Relaxed crystal structures

Mn4NiIr3 (P4/mmm), relaxed in r2SCAN:
{"group": "P4/mmm", "cell": {"a": 5.405, "c": 3.628}, "sites": [["Ni", "1a", 0, 0, 0], ["Ir", "1c", 0.5, 0.5, 0], ["Ir", "2f", 0, 0.5, 0], ["Mn", "4k", 0.2475, 0.2475, 0.5]]}

KNiMnS2 (P4/nmm), relaxed in r2SCAN:
{"group": "P4/nmm", "origin": 2, "cell": {"a": 3.844, "c": 13.296}, "sites": [["Mn", "2a", 0.75, 0.25, 0], ["Ni", "2b", 0.75, 0.25, 0.5], ["K", "2c", 0.25, 0.25, 0.7245], ["S", "2c", 0.25, 0.25, 0.1044], ["S", "2c", 0.25, 0.25, 0.4019]]}
